Relaxed structures from a DFT study of Ir substituting for Al at the asymmetric 52.2° grain boundary (3 -4 0)/(2 -11 10) (Σ75) in CsCl-type IrAl

They can include metastable forms and reference structures, such as a clean host or a free molecule. Learned potentials proposed many of the starting structures, and made any amorphous part.

A form of the boundary (Al147Ir179), relaxed in r2SCAN:
326
Lattice="8.9808 0 0.0002 -2.9936 14.968 -0.0106 -2.1996 -6.5723 33.4467" pbc="T T T"
Ir 4.49 0 0
Ir -1.493 14.964 0.003
Al -0.007 12.857 0.322
Al 2.983 12.86 0.322
Al 5.979 12.858 0.327
Ir -1.509 10.766 0.616
Ir 1.483 10.766 0.604
Ir 4.482 10.766 0.609
Al -0.015 8.672 0.894
Al 2.988 8.671 0.894
Al 5.988 8.672 0.899
Ir 1.495 6.586 1.199
Ir 4.497 6.588 1.197
Ir 7.488 6.59 1.203
Al 0.012 4.502 1.498
Al 3.001 4.502 1.499
Al 6.002 4.506 1.501
Ir 7.498 2.406 1.749
Ir 1.511 2.395 1.759
Ir 4.5 2.404 1.761
Al 0.014 0.288 2.058
Al 3.003 0.29 2.077
Al 5.981 0.292 2.074
Ir -1.5 13.16 2.406
Ir 1.483 13.163 2.394
Ir 4.481 13.164 2.383
Al -0.024 11.064 2.735
Al 2.964 11.066 2.71
Al 5.985 11.065 2.749
Ir -1.506 8.964 2.998
Ir 1.471 8.959 2.963
Ir 4.485 8.963 2.97
Al 3.001 6.87 3.329
Al -0.002 6.879 3.37
Al 5.985 6.887 3.37
Ir 1.511 4.787 3.576
Ir 4.504 4.799 3.569
Ir 7.505 4.81 3.573
Al 6.018 2.713 3.849
Al 0.034 2.711 3.852
Al 3.012 2.708 3.88
Ir 1.512 0.581 4.118
Ir 4.492 0.603 4.112
Ir 7.516 0.598 4.074
Al -3.015 13.432 4.539
Al 2.971 13.443 4.534
Al -0.015 13.437 4.585
Ir 4.44 11.348 4.75
Ir 1.448 11.342 4.78
Ir -1.515 11.352 4.842
Al 2.948 9.228 5.001
Al 5.971 9.255 5.133
Al -0.061 9.262 5.154
Ir 1.501 7.148 5.374
Ir -1.504 7.191 5.441
Ir 4.486 7.167 5.406
Al 6.02 5.117 5.744
Al 0.072 5.109 5.831
Al 3.023 5.109 5.758
Ir 1.535 2.989 5.923
Ir 4.556 3.005 5.872
Ir 7.56 3.04 5.879
Al 0.048 0.852 6.144
Al 6.09 0.894 6.08
Al 2.923 0.86 6.241
Ir 7.463 -1.209 6.517
Ir 4.487 -1.105 6.537
Ir 1.446 -1.259 6.61
Al 5.827 11.62 6.871
Ir 1.544 9.427 7.04
Ir 4.326 9.521 7.025
Al 2.795 11.755 7.049
Ir -1.584 9.527 7.234
Ir 0.143 11.746 7.262
Al 0.245 7.452 7.73
Ir 4.528 5.306 7.797
Ir -1.457 5.494 7.802
Al 5.833 7.462 7.805
Ir 1.68 5.372 7.869
Ir 4.639 1.165 7.991
Ir 7.542 1.155 8.031
Al 3.056 3.151 8.011
Al 6.204 3.324 8.012
Ir 1.415 1.11 8.245
Ir 0.022 3.3 8.323
Ir 3.175 7.639 8.622
Ir 4.339 12.186 8.922
Ir -1.954 11.877 8.997
Al -0.019 10.202 9.131
Al 2.298 -1.074 9.178
Al 5.279 9.805 9.19
Ir 2.542 10.268 9.282
Ir 1.622 12.982 9.405
Ir -0.313 -0.614 9.624
Ir -1.24 7.626 9.695
Al 6.065 0.074 9.766
Ir 4.748 3.195 9.919
Ir 3.32 0.958 10.138
Ir 2.035 3.603 10.231
Al -0.295 4.742 10.233
Al 3.649 5.637 10.237
Ir 7.374 2.467 10.269
Ir 6.289 5.27 10.503
Ir 1.295 6.575 10.647
Ir 5.319 7.807 10.874
Al 2.93 8.511 10.948
Ir -2.009 9.924 10.885
Ir 0.483 9.178 11.231
Ir 4.369 10.676 11.379
Al 1.912 11.36 11.372
Ir -0.49 12.064 11.439
Al -3.013 12.645 11.408
Ir 6.444 -1.543 11.651
Al 3.96 -0.824 11.684
Al -1.033 0.568 11.82
Ir 1.413 -0.145 11.859
Ir 5.39 1.349 12.038
Al 2.795 2.06 12.196
Ir 0.311 2.73 12.287
Al 6.79 3.51 12.37
Al 1.817 4.82 12.446
Ir 4.318 4.129 12.47
Ir -0.644 5.536 12.678
Al 5.863 6.214 12.752
Ir 3.368 6.858 12.862
Al 0.896 7.523 12.98
Ir -1.596 8.276 13.05
Al 4.912 8.956 13.111
Ir 2.412 9.662 13.32
Al -0.095 10.384 13.326
Ir -2.571 11.064 13.436
Al 3.91 11.77 13.572
Ir 4.414 -2.485 13.664
Al 1.901 -1.798 13.662
Ir -0.602 -1.11 13.821
Al 5.9 -0.381 13.86
Ir 3.392 0.298 14.044
Al 0.88 0.997 14.056
Ir -1.614 1.696 14.238
Al 4.872 2.395 14.297
Ir 2.376 3.108 14.457
Al -0.127 3.804 14.484
Ir 6.356 4.505 14.667
Al 3.868 5.189 14.735
Ir 1.385 5.877 14.856
Al -1.115 6.601 14.933
Ir 5.369 7.28 15.062
Al 2.895 7.967 15.138
Ir 0.405 8.675 15.261
Al -2.086 9.363 15.291
Ir 4.403 10.066 15.459
Al 1.905 10.77 15.542
Ir -0.588 11.473 15.622
Al -0.094 -2.802 15.695
Ir 6.379 -2.097 15.839
Al 3.89 -1.398 15.916
Ir 1.392 -0.702 16
Al -1.1 -0.008 16.082
Ir 5.387 0.689 16.216
Al 2.893 1.394 16.303
Ir 0.401 2.091 16.401
Al -2.092 2.777 16.495
Ir 4.392 3.488 16.63
Al 1.894 4.186 16.721
Ir -0.604 4.884 16.812
Al 5.88 5.595 16.947
Ir 3.387 6.281 17.042
Al 0.895 6.978 17.14
Ir -1.599 7.684 17.226
Al 4.888 8.38 17.36
Ir 2.397 9.074 17.442
Al -0.102 9.77 17.526
Ir -2.59 10.469 17.603
Al 3.883 11.174 17.747
Ir 4.376 -3.101 17.82
Al 1.883 -2.398 17.901
Ir -0.614 -1.693 17.983
Al 5.875 -0.991 18.151
Ir 3.383 -0.303 18.181
Al 0.894 0.405 18.304
Ir -1.58 1.092 18.38
Al 4.903 1.771 18.509
Ir 2.403 2.495 18.586
Al -0.08 3.184 18.707
Ir -2.568 3.867 18.775
Al 3.915 4.568 18.958
Ir 1.413 5.264 18.986
Al -1.084 5.977 19.145
Ir 5.403 6.676 19.204
Al 2.908 7.375 19.386
Ir 0.396 8.075 19.398
Al -2.112 8.753 19.582
Ir 4.39 9.483 19.621
Al 1.888 10.17 19.78
Ir -0.626 10.857 19.778
Al -0.121 -3.398 19.87
Ir 6.36 -2.692 20.007
Al 3.883 -2.012 20.116
Ir 1.376 -1.29 20.122
Al -1.124 -0.584 20.331
Ir 5.384 0.097 20.392
Al 2.893 0.849 20.462
Ir 0.421 1.514 20.58
Al -2.075 2.159 20.69
Ir 4.432 2.836 20.764
Al 1.971 3.552 20.996
Ir -0.53 4.243 20.972
Al -3.002 4.862 21.072
Ir 3.478 5.642 21.155
Al 0.993 6.312 21.246
Ir -1.601 7.023 21.404
Al 4.821 7.805 21.622
Ir 2.376 8.517 21.583
Al -0.172 9.196 21.758
Ir -2.656 9.915 21.791
Al 6.802 -4.273 22.034
Ir 4.278 -3.692 22.003
Al 1.876 -2.987 22.07
Ir -0.58 -2.303 22.063
Ir 3.305 -0.806 22.211
Al 0.858 -0.138 22.494
Ir 5.797 -1.552 22.557
Ir -1.531 0.565 22.568
Ir 2.494 1.797 22.795
Ir -2.5 3.102 22.939
Al 0.139 2.735 23.205
Al 4.083 3.631 23.209
Ir 1.754 4.77 23.211
Ir -3.585 5.905 23.173
Ir 0.469 7.414 23.304
Ir -0.959 5.177 23.524
Ir 5.028 0.746 23.747
Al -2.277 8.299 23.676
Ir 4.102 8.987 23.818
Ir 2.167 -4.61 24.037
Ir 1.246 -1.896 24.16
Al 3.808 -1.83 24.311
Al -1.49 -1.433 24.252
Al 1.491 9.446 24.264
Ir 5.742 -3.505 24.445
Ir -0.551 -3.814 24.52
Ir 0.613 0.733 24.82
Ir 3.767 5.073 25.12
Ir 2.374 7.262 25.197
Al -2.416 5.048 25.43
Al 0.733 5.221 25.431
Ir -3.754 7.217 25.411
Ir -0.851 7.207 25.452
Al -2.044 0.91 25.637
Ir 5.246 2.878 25.64
Ir 2.108 3 25.573
Ir -0.74 3.067 25.645
Al 3.543 0.92 25.712
Ir 3.646 -3.374 26.18
Ir 5.373 -1.155 26.208
Al 0.993 -3.383 26.393
Ir -0.538 -1.149 26.417
Ir 2.245 -1.055 26.402
Al -2.038 -3.247 26.571
Ir 2.343 9.632 26.832
Ir -0.699 9.477 26.905
Ir -3.675 9.581 26.925
Al 0.866 7.512 27.202
Al 3.741 7.52 27.298
Al -2.302 7.478 27.363
Ir 2.254 5.383 27.519
Al 3.716 3.263 27.611
Ir -3.772 5.332 27.563
Ir -0.768 5.368 27.57
Al -2.231 3.255 27.698
Al 0.765 3.264 27.684
Ir -0.698 1.205 28.036
Ir 5.292 1.182 28.001
Ir 2.288 1.225 28.068
Al -2.182 -0.882 28.309
Al 3.85 -0.89 28.288
Al 0.84 -0.856 28.441
Ir 5.304 -2.98 28.6
Ir -0.652 -2.976 28.692
Ir 2.341 -2.97 28.662
Al 0.817 -5.07 28.908
Al 3.804 -5.065 28.858
Al 6.803 -5.06 28.903
Ir -0.703 7.769 29.33
Ir 2.276 7.791 29.324
Ir -3.727 7.775 29.369
Al -2.23 5.659 29.593
Al 0.777 5.664 29.562
Al 3.755 5.661 29.59
Ir -3.716 3.562 29.869
Ir -0.716 3.574 29.873
Ir 2.277 3.585 29.866
Al -2.197 1.485 30.072
Al 0.787 1.502 30.113
Al 3.79 1.494 30.072
Ir 5.294 -0.592 30.444
Ir -0.696 -0.591 30.472
Ir 2.318 -0.587 30.479
Al -2.197 -2.693 30.694
Al 0.824 -2.694 30.732
Al 3.813 -2.691 30.707
Ir 2.306 -4.791 31.048
Ir 5.289 -4.787 31.036
Ir -0.693 -4.792 31.059
Al -2.193 8.081 31.368
Al 0.786 8.083 31.365
Al 3.775 8.084 31.384
Ir -3.709 5.966 31.693
Ir -0.712 5.968 31.681
Ir 2.277 5.977 31.683
Al -2.214 3.866 31.941
Al 0.788 3.871 31.943
Al 3.776 3.87 31.944
Ir -3.699 1.782 32.239
Ir -0.709 1.784 32.245
Ir 2.293 1.786 32.244
Al -2.2 -0.3 32.543
Al 0.801 -0.299 32.548
Al 3.803 -0.299 32.548
Ir -0.694 -2.394 32.834
Ir 2.305 -2.394 32.838
Ir 5.297 -2.393 32.826
Al -2.19 -4.486 33.116
Al 0.806 -4.487 33.12
Al 3.795 -4.485 33.12
Ir 2.288 8.376 33.429

A form of the boundary (Al147Ir179), relaxed in r2SCAN:
326
Lattice="8.9808 0 -0.0051 -2.9936 14.968 0.0116 -2.2072 -6.5274 33.4485" pbc="T T T"
Ir 4.49 0 0
Ir 7.48 0.006 0.004
Al -0.008 12.859 0.314
Al 2.98 12.863 0.322
Al 5.976 12.863 0.322
Ir -1.512 10.761 0.609
Ir 1.481 10.76 0.601
Ir 4.481 10.763 0.612
Al -0.016 8.67 0.891
Al 2.987 8.671 0.893
Al 5.987 8.671 0.897
Ir 1.496 6.587 1.195
Ir 4.498 6.588 1.2
Ir 7.488 6.587 1.205
Al 0.014 4.5 1.501
Al 3.003 4.501 1.5
Al 6.005 4.503 1.506
Ir 1.518 2.405 1.751
Ir 4.499 2.412 1.76
Ir 7.501 2.404 1.756
Al 0.039 0.291 2.078
Al 3.003 0.292 2.087
Al 5.96 0.294 2.091
Ir -1.499 13.147 2.394
Ir 1.477 13.154 2.388
Ir 4.478 13.169 2.381
Al -0.027 11.06 2.722
Al 2.961 11.07 2.706
Al 5.979 11.065 2.74
Ir -1.509 8.953 2.994
Ir 1.469 8.956 2.962
Ir 4.482 8.962 2.971
Al 3.001 6.869 3.327
Al 0.002 6.87 3.367
Al 5.982 6.88 3.372
Ir 1.519 4.789 3.567
Ir 4.505 4.798 3.571
Ir 7.507 4.804 3.581
Al 0.049 2.705 3.852
Al 3.021 2.671 3.906
Al 6.011 2.706 3.861
Ir 1.52 0.582 4.109
Ir 4.496 0.604 4.113
Ir 7.508 0.599 4.071
Al -3.013 13.441 4.519
Al 2.957 13.456 4.54
Al -0.032 13.485 4.58
Ir 4.433 11.357 4.74
Ir -1.516 11.337 4.813
Ir 1.431 11.35 4.768
Al 2.946 9.239 4.999
Al -0.063 9.258 5.141
Al 5.966 9.255 5.125
Ir -1.503 7.176 5.443
Ir 1.502 7.151 5.373
Ir 4.481 7.175 5.414
Al 6.005 5.098 5.744
Al 0.099 5.085 5.83
Al 3.027 5.096 5.751
Ir 1.546 2.986 5.898
Ir 4.56 3.009 5.883
Ir 7.573 3.039 5.895
Al 0.032 0.865 6.08
Al 6.097 0.909 6.09
Ir 7.47 -1.203 6.523
Ir 4.437 -1.054 6.514
Ir -1.568 13.682 6.571
Al 5.852 11.632 6.842
Ir 1.538 9.442 7.034
Ir 4.323 9.563 7.022
Al 2.744 11.821 7.017
Ir -1.586 9.523 7.221
Ir 0.122 11.77 7.243
Al 0.193 7.463 7.683
Ir 4.531 5.319 7.81
Ir -1.455 5.462 7.805
Al 5.85 7.458 7.764
Ir 1.651 1.025 7.92
Ir 4.491 1.1 7.882
Ir 1.695 5.426 7.869
Ir 7.58 1.137 8.044
Al 3.027 3.17 7.974
Al 6.185 3.274 7.98
Ir 0.148 3.27 8.295
Ir 3.186 7.671 8.607
Ir 4.329 12.111 8.873
Al 2.367 -1.102 9.043
Ir -1.952 11.85 8.999
Al -0.019 10.181 9.102
Al 5.296 9.769 9.186
Ir 2.517 10.268 9.284
Ir 1.641 12.982 9.397
Ir -0.276 -0.72 9.496
Al 5.97 0.184 9.705
Ir -1.245 7.638 9.696
Ir 4.713 3.23 9.865
Ir 3.25 1.023 10.115
Al 0.702 1.601 10.081
Al -0.295 4.82 10.159
Ir 7.309 2.586 10.252
Ir 2.096 3.757 10.288
Al 3.707 5.76 10.262
Ir 6.275 5.3 10.502
Ir 1.298 6.615 10.667
Ir 5.323 7.848 10.901
Ir -2.003 9.956 10.89
Al 2.928 8.542 10.952
Ir 0.477 9.218 11.237
Ir 4.361 10.706 11.367
Al 1.896 11.391 11.369
Ir -0.514 12.122 11.45
Al -3.032 12.686 11.404
Ir 6.435 -1.489 11.605
Al 3.94 -0.777 11.645
Al -1.114 0.605 11.81
Ir 1.375 -0.1 11.883
Ir 5.358 1.398 12.017
Al 2.809 2.114 12.211
Ir 0.312 2.771 12.32
Al 6.783 3.556 12.385
Ir 4.302 4.179 12.461
Al 1.809 4.886 12.491
Ir -0.647 5.57 12.685
Al 5.862 6.251 12.759
Ir 3.364 6.911 12.88
Al 0.884 7.571 12.989
Ir -1.603 8.317 13.062
Al 4.902 9.003 13.124
Ir 2.403 9.711 13.324
Al -0.108 10.429 13.325
Ir -2.588 11.103 13.439
Al 3.896 11.82 13.552
Ir 4.404 -2.437 13.654
Al 1.889 -1.779 13.687
Ir -0.618 -1.068 13.814
Al 5.885 -0.34 13.842
Ir 3.373 0.334 14.033
Al 0.862 1.034 14.084
Ir -1.63 1.742 14.233
Al 4.856 2.44 14.292
Ir 2.356 3.153 14.464
Al -0.147 3.865 14.522
Ir 6.341 4.549 14.672
Al 3.858 5.231 14.735
Ir 1.376 5.93 14.872
Al -1.126 6.648 14.94
Ir 5.36 7.325 15.073
Al 2.885 8.02 15.146
Ir 0.393 8.723 15.271
Al -2.099 9.407 15.302
Ir 4.39 10.114 15.465
Al 1.893 10.82 15.54
Ir -0.6 11.515 15.63
Al -0.111 -2.76 15.698
Ir 6.365 -2.051 15.834
Al 3.878 -1.353 15.914
Ir 1.377 -0.662 16.004
Al -1.118 0.033 16.082
Ir 5.371 0.733 16.207
Al 2.88 1.432 16.299
Ir 0.383 2.134 16.407
Al -2.108 2.821 16.499
Ir 4.379 3.529 16.625
Al 1.88 4.231 16.726
Ir -0.618 4.934 16.826
Al 5.869 5.642 16.953
Ir 3.378 6.328 17.044
Al 0.881 7.031 17.153
Ir -1.61 7.73 17.244
Al 4.879 8.43 17.369
Ir 2.384 9.125 17.447
Al -0.117 9.816 17.538
Ir -2.604 10.514 17.618
Ir 4.361 -3.052 17.822
Al 3.872 11.223 17.754
Al 1.868 -2.358 17.911
Ir -0.629 -1.651 17.986
Al 5.86 -0.944 18.149
Ir 3.367 -0.26 18.18
Al 0.876 0.443 18.305
Ir -1.599 1.138 18.379
Al 4.886 1.815 18.512
Ir 2.385 2.533 18.579
Al -0.097 3.232 18.716
Ir -2.581 3.914 18.779
Al 3.908 4.598 18.93
Ir 1.405 5.31 18.987
Al -1.095 6.023 19.16
Ir 5.391 6.721 19.218
Al 2.898 7.428 19.367
Ir 0.388 8.129 19.418
Al -2.124 8.803 19.61
Ir 4.378 9.531 19.638
Al 1.872 10.242 19.765
Ir -0.643 10.899 19.797
Al -0.135 -3.357 19.9
Ir 6.349 -2.64 20.013
Al 3.868 -1.966 20.126
Ir 1.358 -1.248 20.127
Al -1.141 -0.54 20.327
Ir 5.363 0.146 20.39
Al 2.877 0.892 20.462
Ir 0.397 1.552 20.571
Al -2.101 2.212 20.692
Ir 4.408 2.893 20.767
Al 1.952 3.577 20.961
Ir -0.541 4.283 20.99
Al -3.022 4.907 21.066
Ir 3.449 5.692 21.131
Al 0.952 6.349 21.24
Ir -1.597 7.065 21.435
Al 4.875 7.857 21.641
Ir 2.386 8.562 21.568
Al -0.179 9.24 21.807
Ir -2.674 9.951 21.847
Al 6.793 -4.223 22.047
Ir 4.275 -3.66 22.002
Al 1.865 -2.928 22.083
Ir -0.6 -2.243 22.085
Ir 3.284 -0.755 22.214
Al 0.833 -0.079 22.5
Ir 5.764 -1.493 22.562
Ir -1.562 0.615 22.551
Ir 2.463 1.848 22.784
Ir -2.514 3.163 22.949
Al 0.054 2.703 23.19
Ir 1.665 4.705 23.164
Ir -3.548 5.877 23.2
Al 4.056 3.643 23.293
Ir 0.511 7.44 23.337
Al 3.059 6.862 23.371
Ir -0.952 5.233 23.586
Al -2.209 8.278 23.747
Ir 5.006 0.825 23.755
Ir 4.037 9.183 23.955
Ir 2.12 -4.519 24.054
Ir 1.244 -1.805 24.167
Al 3.779 -1.718 24.35
Al -1.535 -1.306 24.265
Al 1.394 9.565 24.409
Ir 5.713 -3.387 24.453
Ir -0.568 -3.649 24.579
Ir 0.575 0.792 24.844
Ir 3.613 5.193 25.157
Ir -3.819 7.326 25.408
Al -2.424 5.189 25.471
Al 0.734 5.293 25.477
Ir 2.11 7.438 25.531
Ir 2.066 3.037 25.583
Ir 5.216 3.001 25.647
Ir -0.77 3.144 25.641
Ir -0.731 7.362 25.569
Al -2.089 1.004 25.688
Al 3.568 1 25.768
Ir 3.639 -3.307 26.208
Ir 5.347 -1.06 26.23
Al 1.017 -3.359 26.435
Ir -0.562 -1.101 26.429
Ir 2.223 -0.979 26.418
Al -2.092 -3.169 26.61
Ir 5.328 -5.219 26.88
Ir -0.676 9.516 26.937
Ir -3.709 9.666 26.929
Al -2.336 7.554 27.362
Al 3.729 7.598 27.371
Al 3.662 3.377 27.622
Ir -3.812 5.424 27.557
Ir -0.799 5.454 27.568
Ir 2.215 5.476 27.553
Al -2.244 3.365 27.707
Al 0.734 3.367 27.7
Ir -0.72 1.288 28.037
Ir 5.264 1.287 28.009
Ir 2.259 1.312 28.079
Al -2.205 -0.793 28.326
Al 3.823 -0.795 28.31
Al 0.814 -0.777 28.452
Ir 5.277 -2.874 28.638
Ir -0.672 -2.894 28.711
Ir 2.33 -2.887 28.684
Al 0.804 -4.994 28.912
Al 3.793 -5.022 28.871
Al 6.774 -4.978 28.932
Ir -0.735 7.858 29.338
Ir 2.241 7.881 29.342
Ir -3.747 7.864 29.381
Al 0.74 5.792 29.546
Al -2.25 5.757 29.59
Al 3.712 5.758 29.599
Ir -3.746 3.659 29.871
Ir -0.745 3.665 29.881
Ir 2.242 3.674 29.884
Al -2.221 1.583 30.079
Al 0.76 1.594 30.124
Al 3.759 1.593 30.084
Ir -0.721 -0.499 30.48
Ir 2.292 -0.493 30.49
Ir 5.27 -0.49 30.458
Al -2.218 -2.603 30.712
Al 0.8 -2.607 30.746
Al 3.788 -2.598 30.729
Ir -0.717 -4.706 31.071
Ir 2.284 -4.691 31.064
Ir 5.26 -4.685 31.058
Al -2.199 8.169 31.36
Al 0.758 8.171 31.364
Al 3.722 8.171 31.374
Ir -3.74 6.059 31.696
Ir -0.739 6.05 31.691
Ir 2.243 6.058 31.7
Al -2.244 3.96 31.945
Al 0.758 3.962 31.951
Al 3.747 3.963 31.951
Ir -3.727 1.875 32.246
Ir -0.737 1.874 32.252
Ir 2.265 1.875 32.257
Al -2.226 -0.208 32.554
Al 0.774 -0.208 32.559
Al 3.777 -0.207 32.56
Ir -0.72 -2.3 32.84
Ir 5.272 -2.298 32.843
Ir 2.28 -2.297 32.851
Al -2.215 -4.401 33.129
Al 0.781 -4.4 33.129
Al 3.769 -4.396 33.137
Ir -0.725 -6.511 33.436
